Relaxed structures from a DFT study of these cases:
- a 2-atom Ta cluster on bare β-Mo2N(001)
- a single Ta adatom on bare β-Mo2N(001)
- a 3-atom Ta cluster on bare β-Mo2N(001)
- a 4-atom Ta cluster on bare β-Mo2N(001)
- a 5-atom Ta cluster on bare β-Mo2N(001)
- a 6-atom Ta cluster on bare β-Mo2N(001)

They can include metastable forms and reference structures, such as a clean host or a free molecule. Learned potentials proposed many of the starting structures, and made any amorphous part.

A slab (Mo64N32Ta5), relaxed in PBEsol with the first 48 atoms held:
101
Lattice="12.0144 0 0 0 12.0144 0 0 0 24.9" pbc="T T F"
Mo 3.004 0 2
Mo 9.011 0 2
Mo 0 3.004 2
Mo 6.007 3.004 2
Mo 3.004 6.007 2
Mo 9.011 6.007 2
Mo 0 9.011 2
Mo 6.007 9.011 2
N 4.505 1.502 2.11
N 10.513 1.502 2.11
N 1.502 4.505 2.11
N 7.509 4.505 2.11
N 4.505 7.509 2.11
N 10.513 7.509 2.11
N 1.502 10.513 2.11
N 7.509 10.513 2.11
Mo 0 0 2.221
Mo 6.007 0 2.221
Mo 3.004 3.004 2.221
Mo 9.011 3.004 2.221
Mo 0 6.007 2.221
Mo 6.007 6.007 2.221
Mo 3.004 9.011 2.221
Mo 9.011 9.011 2.221
Mo 1.502 1.502 3.975
Mo 7.509 1.502 3.975
Mo 4.505 4.505 3.975
Mo 10.513 4.505 3.975
Mo 1.502 7.509 3.975
Mo 7.509 7.509 3.975
Mo 4.505 10.513 3.975
Mo 10.513 10.513 3.975
N 3.004 0 4.085
N 9.011 0 4.085
N 0 3.004 4.085
N 6.007 3.004 4.085
N 3.004 6.007 4.085
N 9.011 6.007 4.085
N 0 9.011 4.085
N 6.007 9.011 4.085
Mo 4.505 1.502 4.196
Mo 10.513 1.502 4.196
Mo 1.502 4.505 4.196
Mo 7.509 4.505 4.196
Mo 4.505 7.509 4.196
Mo 10.513 7.509 4.196
Mo 1.502 10.513 4.196
Mo 7.509 10.513 4.196
N 7.512 1.502 6.049
Mo 3.027 2.969 6.007
N 4.521 4.544 6.028
N 10.511 4.501 6.045
N 4.498 10.498 6.041
N 10.515 10.518 6.045
N 1.502 1.508 6.055
Mo 9.043 2.999 6.13
Mo 11.997 6.028 6.06
N 1.496 7.504 6.058
N 7.49 7.509 6.077
Mo 2.976 9.007 6.14
Mo 8.998 9.026 6.125
Mo 6.028 12 6.136
Mo 11.912 2.908 6.23
Mo 5.98 2.99 6.23
Mo 0.019 12.01 6.151
Mo 2.988 11.992 6.249
Mo 6.003 6.009 6.277
Mo 3.071 6.071 6.254
Mo 9.011 6.052 6.252
Mo 0.009 9.019 6.263
Mo 6.034 9.063 6.257
Mo 8.993 12.002 6.263
Mo 4.515 1.439 7.945
Mo 1.443 4.484 7.878
Mo 7.493 4.481 7.948
Mo 7.53 10.556 7.933
Mo 7.46 1.517 8.014
Mo 10.475 1.484 8.016
Mo 10.483 7.537 7.951
Mo 1.505 10.508 7.957
Mo 10.528 10.488 8.012
Mo 4.485 10.598 8.006
Mo 1.366 1.472 8.094
N 3.006 2.851 8.104
Mo 4.444 4.42 8.078
Mo 10.449 4.442 8.068
Mo 1.614 7.567 8.084
Mo 4.588 7.622 8.105
Mo 7.581 7.617 8.086
N 11.937 6.1 8.158
N 8.944 2.96 8.298
N 3.049 9.104 8.307
N 9.021 9.08 8.312
N 11.983 11.922 8.313
N 6.04 11.999 8.322
N 6.13 7.502 9.418
Ta 6.038 5.615 9.748
Ta 11.94 2.929 9.788
Ta 3.203 5.93 9.787
Ta 0.549 5.455 10.035
Ta 2.631 3.405 10.063

A slab (Mo64N32Ta5, net moment 0.3 μB), relaxed in r2SCAN+rVV10 with the first 48 atoms held:
101
Lattice="12.0144 0 0 0 12.0144 0 0 0 24.9" pbc="T T F"
Mo 3.004 0 2
Mo 9.011 0 2
Mo 0 3.004 2
Mo 6.007 3.004 2
Mo 3.004 6.007 2
Mo 9.011 6.007 2
Mo 0 9.011 2
Mo 6.007 9.011 2
N 4.505 1.502 2.11
N 10.513 1.502 2.11
N 1.502 4.505 2.11
N 7.509 4.505 2.11
N 4.505 7.509 2.11
N 10.513 7.509 2.11
N 1.502 10.513 2.11
N 7.509 10.513 2.11
Mo 0 0 2.221
Mo 6.007 0 2.221
Mo 3.004 3.004 2.221
Mo 9.011 3.004 2.221
Mo 0 6.007 2.221
Mo 6.007 6.007 2.221
Mo 3.004 9.011 2.221
Mo 9.011 9.011 2.221
Mo 1.502 1.502 3.975
Mo 7.509 1.502 3.975
Mo 4.505 4.505 3.975
Mo 10.513 4.505 3.975
Mo 1.502 7.509 3.975
Mo 7.509 7.509 3.975
Mo 4.505 10.513 3.975
Mo 10.513 10.513 3.975
N 3.004 0 4.085
N 9.011 0 4.085
N 0 3.004 4.085
N 6.007 3.004 4.085
N 3.004 6.007 4.085
N 9.011 6.007 4.085
N 0 9.011 4.085
N 6.007 9.011 4.085
Mo 4.505 1.502 4.196
Mo 10.513 1.502 4.196
Mo 1.502 4.505 4.196
Mo 7.509 4.505 4.196
Mo 4.505 7.509 4.196
Mo 10.513 7.509 4.196
Mo 1.502 10.513 4.196
Mo 7.509 10.513 4.196
Mo 8.951 3.051 5.905
Mo 0.053 11.971 5.91
N 4.501 4.504 6.048
N 4.507 10.509 6.046
N 1.504 1.493 6.102
N 7.516 1.498 6.091
Mo 3.007 3.01 6.115
N 10.504 4.51 6.075
Mo 5.982 6.021 6.123
N 1.505 7.509 6.054
N 7.513 7.504 6.056
Mo 3.084 8.974 6.127
N 10.512 10.507 6.079
Mo 6.004 11.982 6.1
Mo 0.089 3.115 6.247
Mo 11.994 6.009 6.174
Mo 9.017 9.013 6.189
Mo 3.036 0.02 6.341
Mo 6.005 2.978 6.285
Mo 3.037 6.037 6.279
Mo 9.055 6.047 6.295
Mo 11.921 8.923 6.27
Mo 6.001 8.966 6.29
Mo 8.9 11.908 6.25
N 8.999 3.074 7.938
Mo 10.527 1.486 7.968
Mo 4.58 4.511 8.028
Mo 7.471 4.544 7.994
Mo 1.494 7.503 8.031
Mo 4.505 7.473 7.976
Mo 7.494 7.481 8.035
Mo 10.525 7.521 8.004
N 11.958 11.902 7.954
Mo 4.514 1.473 8.067
Mo 1.469 4.5 8.067
Mo 10.644 4.505 8.128
Mo 1.522 10.465 8.056
Mo 4.442 10.495 8.092
Mo 10.339 10.469 8.142
Mo 7.542 10.562 8.066
Mo 7.539 1.422 8.184
Mo 1.588 1.675 8.173
N 6.006 11.967 8.224
N 3.082 3.119 8.26
N 3.043 8.895 8.294
N 5.996 6.033 8.361
N 0.018 6.087 8.378
N 8.946 8.895 8.388
Ta 2.851 11.975 9.653
Ta 9.345 0.349 9.935
Ta 11.729 2.668 9.881
Ta 8.916 2.982 9.938
Ta 0.073 0 9.967

A slab (Mo64N32Ta5, net moment 1 μB), relaxed in RPBE with the first 48 atoms held:
101
Lattice="12.0144 0 0 0 12.0144 0 0 0 24.9" pbc="T T F"
Mo 3.004 0 2
Mo 9.011 0 2
Mo 0 3.004 2
Mo 6.007 3.004 2
Mo 3.004 6.007 2
Mo 9.011 6.007 2
Mo 0 9.011 2
Mo 6.007 9.011 2
N 4.505 1.502 2.11
N 10.513 1.502 2.11
N 1.502 4.505 2.11
N 7.509 4.505 2.11
N 4.505 7.509 2.11
N 10.513 7.509 2.11
N 1.502 10.513 2.11
N 7.509 10.513 2.11
Mo 0 0 2.221
Mo 6.007 0 2.221
Mo 3.004 3.004 2.221
Mo 9.011 3.004 2.221
Mo 0 6.007 2.221
Mo 6.007 6.007 2.221
Mo 3.004 9.011 2.221
Mo 9.011 9.011 2.221
Mo 1.502 1.502 3.975
Mo 7.509 1.502 3.975
Mo 4.505 4.505 3.975
Mo 10.513 4.505 3.975
Mo 1.502 7.509 3.975
Mo 7.509 7.509 3.975
Mo 4.505 10.513 3.975
Mo 10.513 10.513 3.975
N 3.004 0 4.085
N 9.011 0 4.085
N 0 3.004 4.085
N 6.007 3.004 4.085
N 3.004 6.007 4.085
N 9.011 6.007 4.085
N 0 9.011 4.085
N 6.007 9.011 4.085
Mo 4.505 1.502 4.196
Mo 10.513 1.502 4.196
Mo 1.502 4.505 4.196
Mo 7.509 4.505 4.196
Mo 4.505 7.509 4.196
Mo 10.513 7.509 4.196
Mo 1.502 10.513 4.196
Mo 7.509 10.513 4.196
Mo 8.968 3.04 6.033
Mo 0.046 11.981 6.004
N 7.509 1.489 6.132
N 4.512 4.503 6.095
N 10.509 4.513 6.115
N 1.505 7.505 6.102
N 7.516 7.509 6.108
N 4.5 10.516 6.104
N 10.514 10.508 6.123
N 1.513 1.498 6.15
Mo 3.005 3.011 6.195
Mo 5.994 6.015 6.197
Mo 12.005 6.002 6.246
Mo 3.062 8.988 6.208
Mo 6.002 11.982 6.237
Mo 6.001 2.97 6.334
Mo 0.074 3.094 6.286
Mo 3.028 6.028 6.32
Mo 9.041 6.034 6.343
Mo 11.946 8.944 6.314
Mo 6.004 8.976 6.336
Mo 9.016 9.017 6.262
Mo 8.92 11.923 6.294
Mo 3.036 0.022 6.405
Mo 10.522 1.476 8.094
N 8.977 3.073 8.091
Mo 1.459 4.49 8.146
Mo 4.556 4.52 8.099
Mo 7.455 4.54 8.084
Mo 1.5 7.5 8.102
Mo 4.506 7.472 8.064
Mo 7.487 7.48 8.111
Mo 10.518 7.511 8.083
N 11.976 11.909 8.082
Mo 7.532 1.394 8.236
Mo 4.496 1.49 8.177
Mo 10.641 4.496 8.196
Mo 1.53 10.447 8.151
Mo 4.471 10.5 8.172
Mo 7.549 10.535 8.153
Mo 10.356 10.472 8.212
Mo 1.556 1.65 8.262
N 3.066 3.115 8.368
N 3.05 8.896 8.421
N 6.013 11.96 8.414
N 5.988 6.031 8.491
N 0.021 6.082 8.482
N 8.954 8.899 8.498
Ta 2.888 11.991 9.8
Ta 9.372 0.362 10.126
Ta 11.727 2.656 10.068
Ta 8.941 3.003 10.103
Ta 0.098 11.997 10.126

A slab (Mo64N32Ta5, net moment 1.1 μB), relaxed in r2SCAN+rVV10 with the first 48 atoms held:
101
Lattice="12.0144 0 0 0 12.0144 0 0 0 24.9" pbc="T T F"
Mo 3.004 0 2
Mo 9.011 0 2
Mo 0 3.004 2
Mo 6.007 3.004 2
Mo 3.004 6.007 2
Mo 9.011 6.007 2
Mo 0 9.011 2
Mo 6.007 9.011 2
N 4.505 1.502 2.11
N 10.513 1.502 2.11
N 1.502 4.505 2.11
N 7.509 4.505 2.11
N 4.505 7.509 2.11
N 10.513 7.509 2.11
N 1.502 10.513 2.11
N 7.509 10.513 2.11
Mo 0 0 2.221
Mo 6.007 0 2.221
Mo 3.004 3.004 2.221
Mo 9.011 3.004 2.221
Mo 0 6.007 2.221
Mo 6.007 6.007 2.221
Mo 3.004 9.011 2.221
Mo 9.011 9.011 2.221
Mo 1.502 1.502 3.975
Mo 7.509 1.502 3.975
Mo 4.505 4.505 3.975
Mo 10.513 4.505 3.975
Mo 1.502 7.509 3.975
Mo 7.509 7.509 3.975
Mo 4.505 10.513 3.975
Mo 10.513 10.513 3.975
N 3.004 0 4.085
N 9.011 0 4.085
N 0 3.004 4.085
N 6.007 3.004 4.085
N 3.004 6.007 4.085
N 9.011 6.007 4.085
N 0 9.011 4.085
N 6.007 9.011 4.085
Mo 4.505 1.502 4.196
Mo 10.513 1.502 4.196
Mo 1.502 4.505 4.196
Mo 7.509 4.505 4.196
Mo 4.505 7.509 4.196
Mo 10.513 7.509 4.196
Mo 1.502 10.513 4.196
Mo 7.509 10.513 4.196
Mo 8.972 3.043 5.931
Mo 0.039 11.976 5.931
N 1.488 1.506 6.079
N 7.521 1.494 6.077
N 4.496 4.504 6.056
N 10.518 4.491 6.078
Mo 5.977 6.037 6.119
N 1.5 7.5 6.056
N 7.507 7.516 6.056
Mo 3.034 8.98 6.119
N 4.513 10.511 6.056
N 10.505 10.524 6.077
Mo 6.007 0.023 6.175
Mo 3.003 2.98 6.174
Mo 11.991 6.007 6.174
Mo 9.034 9.01 6.175
Mo 3.038 0.027 6.277
Mo 5.972 2.976 6.277
Mo 0.108 3.112 6.299
Mo 3.044 6.048 6.294
Mo 9.039 6.042 6.277
Mo 5.967 8.97 6.297
Mo 11.987 8.976 6.277
Mo 8.902 11.906 6.296
N 9.003 3.009 7.948
N 0.006 12.006 7.948
Mo 4.507 1.502 7.998
Mo 1.508 4.512 8.047
Mo 4.572 4.487 8.036
Mo 7.492 4.523 8.034
Mo 7.53 7.444 8.036
Mo 4.506 7.51 7.982
Mo 10.513 7.51 7.998
Mo 1.483 7.575 8.036
Mo 1.52 10.495 8.034
Mo 4.441 10.534 8.037
Mo 7.506 10.509 8.048
Mo 7.433 1.437 8.135
Mo 1.581 1.567 8.136
Mo 10.578 4.584 8.136
Mo 10.448 10.437 8.134
Mo 10.512 1.5 8.198
N 5.984 6.031 8.331
N 3.028 8.987 8.331
N 3.108 3.049 8.358
N 0.046 6.111 8.358
N 8.966 8.907 8.36
N 5.904 11.969 8.36
Ta 9.018 0.007 9.818
Ta 12.008 2.997 9.816
Ta 8.927 3.093 9.963
Ta 0.09 11.93 9.963
Ta 10.514 1.502 11.248

A slab (Mo64N32Ta5), relaxed in RPBE with the first 48 atoms held:
101
Lattice="12.0144 0 0 0 12.0144 0 0 0 24.9" pbc="T T F"
Mo 3.004 0 2
Mo 9.011 0 2
Mo 0 3.004 2
Mo 6.007 3.004 2
Mo 3.004 6.007 2
Mo 9.011 6.007 2
Mo 0 9.011 2
Mo 6.007 9.011 2
N 4.505 1.502 2.11
N 10.513 1.502 2.11
N 1.502 4.505 2.11
N 7.509 4.505 2.11
N 4.505 7.509 2.11
N 10.513 7.509 2.11
N 1.502 10.513 2.11
N 7.509 10.513 2.11
Mo 0 0 2.221
Mo 6.007 0 2.221
Mo 3.004 3.004 2.221
Mo 9.011 3.004 2.221
Mo 0 6.007 2.221
Mo 6.007 6.007 2.221
Mo 3.004 9.011 2.221
Mo 9.011 9.011 2.221
Mo 1.502 1.502 3.975
Mo 7.509 1.502 3.975
Mo 4.505 4.505 3.975
Mo 10.513 4.505 3.975
Mo 1.502 7.509 3.975
Mo 7.509 7.509 3.975
Mo 4.505 10.513 3.975
Mo 10.513 10.513 3.975
N 3.004 0 4.085
N 9.011 0 4.085
N 0 3.004 4.085
N 6.007 3.004 4.085
N 3.004 6.007 4.085
N 9.011 6.007 4.085
N 0 9.011 4.085
N 6.007 9.011 4.085
Mo 4.505 1.502 4.196
Mo 10.513 1.502 4.196
Mo 1.502 4.505 4.196
Mo 7.509 4.505 4.196
Mo 4.505 7.509 4.196
Mo 10.513 7.509 4.196
Mo 1.502 10.513 4.196
Mo 7.509 10.513 4.196
Mo 8.978 3.036 6.043
Mo 0.032 11.982 6.043
N 1.494 1.51 6.119
N 7.517 1.494 6.119
N 4.501 4.505 6.104
N 10.521 4.498 6.119
N 1.501 7.505 6.104
N 7.51 7.513 6.104
N 4.51 10.514 6.104
N 10.504 10.521 6.119
Mo 6.008 0.017 6.243
Mo 3.002 2.987 6.243
Mo 5.986 6.029 6.191
Mo 11.998 6.006 6.243
Mo 3.025 8.989 6.191
Mo 9.028 9.012 6.243
Mo 3.027 0.021 6.33
Mo 5.983 2.983 6.33
Mo 0.088 3.092 6.34
Mo 3.036 6.04 6.334
Mo 9.032 6.031 6.329
Mo 5.974 8.978 6.334
Mo 11.994 8.987 6.33
Mo 8.922 11.927 6.34
Mo 4.505 1.502 8.084
N 8.999 3.016 8.075
Mo 1.495 4.499 8.139
Mo 4.554 4.497 8.108
Mo 7.487 4.528 8.117
Mo 4.506 7.509 8.069
Mo 7.518 7.46 8.108
Mo 10.513 7.509 8.083
Mo 1.493 7.558 8.108
Mo 1.525 10.49 8.117
Mo 4.457 10.522 8.108
Mo 7.515 10.519 8.139
N 0.013 12.002 8.075
Mo 7.449 1.429 8.207
Mo 1.563 1.576 8.207
Mo 10.586 4.566 8.207
Mo 10.439 10.453 8.207
Mo 10.513 1.503 8.336
N 3.099 3.046 8.466
N 5.982 6.033 8.454
N 0.042 6.102 8.466
N 8.968 8.916 8.465
N 3.029 8.985 8.454
N 5.912 11.972 8.465
Ta 0.017 3.021 9.988
Ta 8.994 11.998 9.988
Ta 8.913 3.107 10.111
Ta 0.099 11.915 10.111
Ta 10.512 1.503 11.418

A slab (Mo64N32Ta6), relaxed in PBEsol with the first 48 atoms held:
102
Lattice="12.0144 0 0 0 12.0144 0 0 0 24.9" pbc="T T F"
Mo 3.004 0 2
Mo 9.011 0 2
Mo 0 3.004 2
Mo 6.007 3.004 2
Mo 3.004 6.007 2
Mo 9.011 6.007 2
Mo 0 9.011 2
Mo 6.007 9.011 2
N 4.505 1.502 2.11
N 10.513 1.502 2.11
N 1.502 4.505 2.11
N 7.509 4.505 2.11
N 4.505 7.509 2.11
N 10.513 7.509 2.11
N 1.502 10.513 2.11
N 7.509 10.513 2.11
Mo 0 0 2.221
Mo 6.007 0 2.221
Mo 3.004 3.004 2.221
Mo 9.011 3.004 2.221
Mo 0 6.007 2.221
Mo 6.007 6.007 2.221
Mo 3.004 9.011 2.221
Mo 9.011 9.011 2.221
Mo 1.502 1.502 3.975
Mo 7.509 1.502 3.975
Mo 4.505 4.505 3.975
Mo 10.513 4.505 3.975
Mo 1.502 7.509 3.975
Mo 7.509 7.509 3.975
Mo 4.505 10.513 3.975
Mo 10.513 10.513 3.975
N 3.004 0 4.085
N 9.011 0 4.085
N 0 3.004 4.085
N 6.007 3.004 4.085
N 3.004 6.007 4.085
N 9.011 6.007 4.085
N 0 9.011 4.085
N 6.007 9.011 4.085
Mo 4.505 1.502 4.196
Mo 10.513 1.502 4.196
Mo 1.502 4.505 4.196
Mo 7.509 4.505 4.196
Mo 4.505 7.509 4.196
Mo 10.513 7.509 4.196
Mo 1.502 10.513 4.196
Mo 7.509 10.513 4.196
Mo 5.988 6.055 5.949
N 1.512 1.505 6.047
Mo 9.042 2.97 5.976
N 4.505 4.492 6.001
N 1.497 7.51 6.046
N 4.501 10.522 6.05
N 10.514 10.51 6.05
N 7.498 1.507 6.057
N 10.508 4.508 6.063
Mo 12.012 6.001 6.137
N 7.52 7.499 6.065
Mo 2.979 9.033 6.127
Mo 0.026 11.994 6.117
Mo 6.022 0.006 6.166
Mo 5.927 2.92 6.249
Mo 0.01 3.008 6.239
Mo 2.989 3.001 6.204
Mo 2.994 5.991 6.238
Mo 8.995 9.007 6.161
Mo 8.98 11.981 6.249
Mo 9.106 6.088 6.268
Mo 0.028 9.035 6.262
Mo 6.03 9.042 6.255
Mo 2.963 11.987 6.26
Mo 1.358 1.457 8.027
Mo 10.515 1.475 8.006
N 9.02 2.979 7.975
Mo 1.556 4.519 8.044
N 6.026 6.077 7.982
Mo 1.566 7.489 8.018
Mo 10.524 7.502 8.032
Mo 4.496 7.565 7.998
Mo 1.493 10.501 7.962
Mo 4.514 10.49 8.018
Mo 7.499 10.508 7.977
Mo 10.482 10.537 8.019
Mo 7.449 1.419 8.097
Mo 4.492 1.528 8.071
Mo 4.581 4.589 8.053
Mo 10.606 4.562 8.105
Mo 7.594 7.577 8.109
Mo 7.546 4.521 8.192
N 0.095 6.046 8.304
N 2.984 9.044 8.303
N 9.041 9.093 8.329
N 5.979 11.926 8.338
N 11.988 11.947 8.313
N 2.868 2.852 8.374
Ta 6.057 2.981 9.84
Ta 9.039 6.019 9.796
Ta 9.133 2.943 9.975
Ta 3.463 3.74 10.05
Ta 5.906 6.03 10.027
Ta 7.569 4.532 11.261

A slab (Mo64N32Ta6), relaxed in PBEsol with the first 48 atoms held:
102
Lattice="12.0144 0 0 0 12.0144 0 0 0 24.9" pbc="T T F"
Mo 3.004 0 2
Mo 9.011 0 2
Mo 0 3.004 2
Mo 6.007 3.004 2
Mo 3.004 6.007 2
Mo 9.011 6.007 2
Mo 0 9.011 2
Mo 6.007 9.011 2
N 4.505 1.502 2.11
N 10.513 1.502 2.11
N 1.502 4.505 2.11
N 7.509 4.505 2.11
N 4.505 7.509 2.11
N 10.513 7.509 2.11
N 1.502 10.513 2.11
N 7.509 10.513 2.11
Mo 0 0 2.221
Mo 6.007 0 2.221
Mo 3.004 3.004 2.221
Mo 9.011 3.004 2.221
Mo 0 6.007 2.221
Mo 6.007 6.007 2.221
Mo 3.004 9.011 2.221
Mo 9.011 9.011 2.221
Mo 1.502 1.502 3.975
Mo 7.509 1.502 3.975
Mo 4.505 4.505 3.975
Mo 10.513 4.505 3.975
Mo 1.502 7.509 3.975
Mo 7.509 7.509 3.975
Mo 4.505 10.513 3.975
Mo 10.513 10.513 3.975
N 3.004 0 4.085
N 9.011 0 4.085
N 0 3.004 4.085
N 6.007 3.004 4.085
N 3.004 6.007 4.085
N 9.011 6.007 4.085
N 0 9.011 4.085
N 6.007 9.011 4.085
Mo 4.505 1.502 4.196
Mo 10.513 1.502 4.196
Mo 1.502 4.505 4.196
Mo 7.509 4.505 4.196
Mo 4.505 7.509 4.196
Mo 10.513 7.509 4.196
Mo 1.502 10.513 4.196
Mo 7.509 10.513 4.196
Mo 11.969 6.067 5.94
Mo 8.998 3.024 6.01
N 10.52 4.51 5.983
N 1.499 7.513 6.046
N 10.507 10.521 6.049
N 1.524 1.493 6.074
N 7.522 1.504 6.059
Mo 3.027 2.983 6.124
N 4.501 4.512 6.054
Mo 5.981 6.032 6.114
N 7.495 7.514 6.053
Mo 8.963 9.027 6.124
N 4.509 10.514 6.057
Mo 0.03 0 6.166
Mo 6.03 0.002 6.159
Mo 5.978 2.949 6.248
Mo 11.974 2.904 6.202
Mo 9.009 6.017 6.229
Mo 3.096 6.088 6.239
Mo 2.988 9.014 6.153
Mo 0.033 9.06 6.246
Mo 6.016 9.023 6.265
Mo 2.993 11.994 6.275
Mo 8.967 11.956 6.263
Mo 1.492 4.505 7.907
Mo 4.549 1.452 7.976
Mo 10.533 1.499 8.036
N 8.976 2.878 8.025
Mo 10.559 4.472 8.032
N 0.037 6.053 8
Mo 4.533 7.515 8.035
Mo 1.513 10.522 7.975
Mo 4.506 10.522 8.024
Mo 7.518 10.503 7.966
Mo 10.53 10.479 8.013
Mo 7.382 1.41 8.068
Mo 1.369 1.479 8.102
Mo 4.526 4.534 8.085
Mo 7.547 4.54 8.115
Mo 7.614 7.433 8.06
Mo 10.481 7.472 8.071
Mo 1.633 7.569 8.083
N 3.096 2.852 8.249
N 6.036 6.045 8.249
N 3.037 9.101 8.324
N 8.986 9.06 8.279
N 12.007 11.917 8.339
N 5.992 11.925 8.387
Ta 9.396 5.804 9.845
Ta 3.05 6.084 9.775
Ta 11.671 3.181 9.939
Ta 8.832 3.188 9.989
Ta 0.261 5.812 10.029
Ta 2.348 3.59 10.052

A slab (Mo64N32Ta6), relaxed in PBEsol with the first 48 atoms held:
102
Lattice="12.0144 0 0 0 12.0144 0 0 0 24.9" pbc="T T F"
Mo 3.004 0 2
Mo 9.011 0 2
Mo 0 3.004 2
Mo 6.007 3.004 2
Mo 3.004 6.007 2
Mo 9.011 6.007 2
Mo 0 9.011 2
Mo 6.007 9.011 2
N 4.505 1.502 2.11
N 10.513 1.502 2.11
N 1.502 4.505 2.11
N 7.509 4.505 2.11
N 4.505 7.509 2.11
N 10.513 7.509 2.11
N 1.502 10.513 2.11
N 7.509 10.513 2.11
Mo 0 0 2.221
Mo 6.007 0 2.221
Mo 3.004 3.004 2.221
Mo 9.011 3.004 2.221
Mo 0 6.007 2.221
Mo 6.007 6.007 2.221
Mo 3.004 9.011 2.221
Mo 9.011 9.011 2.221
Mo 1.502 1.502 3.975
Mo 7.509 1.502 3.975
Mo 4.505 4.505 3.975
Mo 10.513 4.505 3.975
Mo 1.502 7.509 3.975
Mo 7.509 7.509 3.975
Mo 4.505 10.513 3.975
Mo 10.513 10.513 3.975
N 3.004 0 4.085
N 9.011 0 4.085
N 0 3.004 4.085
N 6.007 3.004 4.085
N 3.004 6.007 4.085
N 9.011 6.007 4.085
N 0 9.011 4.085
N 6.007 9.011 4.085
Mo 4.505 1.502 4.196
Mo 10.513 1.502 4.196
Mo 1.502 4.505 4.196
Mo 7.509 4.505 4.196
Mo 4.505 7.509 4.196
Mo 10.513 7.509 4.196
Mo 1.502 10.513 4.196
Mo 7.509 10.513 4.196
Mo 0.023 11.992 5.938
Mo 8.973 3.041 5.952
N 4.509 4.501 6.039
N 1.502 7.51 6.037
N 7.51 7.512 6.035
N 4.505 10.512 6.041
N 1.498 1.507 6.054
N 7.506 1.5 6.057
N 10.523 4.497 6.056
Mo 0.016 6.009 6.135
Mo 5.994 6.027 6.11
Mo 3.037 8.954 6.101
Mo 9.023 9.011 6.112
N 10.509 10.521 6.054
Mo 6.001 0.026 6.164
Mo 3.064 0.053 6.236
Mo 3.003 2.986 6.155
Mo 0.085 3.092 6.249
Mo 9.037 6.023 6.24
Mo 5.98 8.982 6.249
Mo 5.974 2.973 6.252
Mo 3.043 6.01 6.253
Mo 12.002 8.979 6.274
Mo 8.913 11.942 6.25
N 8.979 2.998 7.949
N 0.045 0.042 7.954
Mo 4.486 1.491 7.975
Mo 1.497 4.494 8.028
Mo 4.543 4.502 8.005
Mo 7.499 4.52 7.991
Mo 7.498 7.436 8.001
Mo 4.535 7.501 7.955
Mo 10.517 7.51 8.042
Mo 4.502 10.513 8.007
Mo 7.504 10.514 8.029
Mo 7.447 1.42 8.095
Mo 1.56 1.607 8.101
Mo 10.56 4.556 8.1
Mo 1.504 7.555 8.058
Mo 1.509 10.481 8.078
Mo 10.444 10.459 8.114
Mo 10.515 1.52 8.168
N 8.901 8.933 8.217
N 3.096 8.966 8.24
N 3.107 3.046 8.32
N 0.048 6.021 8.265
N 5.99 6 8.303
N 5.909 11.992 8.331
Ta 11.982 9.076 9.603
Ta 12 3.017 9.815
Ta 9.049 11.996 9.773
Ta 8.938 3.119 9.948
Ta 0.159 11.966 9.966
Ta 10.508 1.51 11.204

A slab (Mo64N32Ta6), relaxed in PBEsol with the first 48 atoms held:
102
Lattice="12.0144 0 0 0 12.0144 0 0 0 24.9" pbc="T T F"
Mo 3.004 0 2
Mo 9.011 0 2
Mo 0 3.004 2
Mo 6.007 3.004 2
Mo 3.004 6.007 2
Mo 9.011 6.007 2
Mo 0 9.011 2
Mo 6.007 9.011 2
N 4.505 1.502 2.11
N 10.513 1.502 2.11
N 1.502 4.505 2.11
N 7.509 4.505 2.11
N 4.505 7.509 2.11
N 10.513 7.509 2.11
N 1.502 10.513 2.11
N 7.509 10.513 2.11
Mo 0 0 2.221
Mo 6.007 0 2.221
Mo 3.004 3.004 2.221
Mo 9.011 3.004 2.221
Mo 0 6.007 2.221
Mo 6.007 6.007 2.221
Mo 3.004 9.011 2.221
Mo 9.011 9.011 2.221
Mo 1.502 1.502 3.975
Mo 7.509 1.502 3.975
Mo 4.505 4.505 3.975
Mo 10.513 4.505 3.975
Mo 1.502 7.509 3.975
Mo 7.509 7.509 3.975
Mo 4.505 10.513 3.975
Mo 10.513 10.513 3.975
N 3.004 0 4.085
N 9.011 0 4.085
N 0 3.004 4.085
N 6.007 3.004 4.085
N 3.004 6.007 4.085
N 9.011 6.007 4.085
N 0 9.011 4.085
N 6.007 9.011 4.085
Mo 4.505 1.502 4.196
Mo 10.513 1.502 4.196
Mo 1.502 4.505 4.196
Mo 7.509 4.505 4.196
Mo 4.505 7.509 4.196
Mo 10.513 7.509 4.196
Mo 1.502 10.513 4.196
Mo 7.509 10.513 4.196
Mo 9.07 8.973 5.887
N 10.508 4.505 6.049
N 1.509 7.51 6.038
Mo 0.003 11.989 5.967
Mo 5.997 0.028 6.147
N 1.493 1.499 6.058
N 7.492 1.505 6.05
N 4.504 4.51 6.06
Mo 0.035 5.994 6.121
N 7.518 7.517 6.056
Mo 3.025 8.979 6.126
N 4.508 10.522 6.064
N 10.51 10.51 6.056
Mo 3.047 0.049 6.245
Mo 9.043 0.077 6.223
Mo 2.982 3.01 6.158
Mo 8.959 3.012 6.157
Mo 0.051 3.062 6.246
Mo 6.015 6.013 6.166
Mo 8.952 5.967 6.245
Mo 5.918 8.933 6.225
Mo 6.001 3.019 6.279
Mo 3.003 6.007 6.269
Mo 0.003 9.001 6.256
N 8.964 8.974 7.929
Mo 7.539 10.485 7.877
N 0.039 0.087 7.972
Mo 4.442 1.541 7.971
Mo 10.544 1.541 8.028
Mo 1.481 4.503 7.96
Mo 4.502 4.509 8.028
Mo 7.51 4.528 7.975
Mo 10.5 4.53 8.01
Mo 1.46 7.55 8.043
Mo 4.521 7.524 7.971
Mo 10.511 7.512 8.04
Mo 7.553 1.486 8.091
Mo 1.618 1.601 8.069
Mo 7.391 7.433 8.072
Mo 1.506 10.52 8.088
Mo 4.471 10.464 8.062
Mo 10.515 10.54 8.159
N 5.86 0.114 8.335
N 8.986 3.097 8.304
N 0.023 5.956 8.273
N 3.042 8.96 8.293
N 3.023 3.094 8.383
N 5.954 5.965 8.368
Ta 9.126 0.095 9.792
Ta 11.961 9.006 9.785
Ta 8.878 9.07 9.98
Ta 6.608 11.155 9.981
Ta 0.176 12.007 9.998
Ta 10.53 10.53 11.286
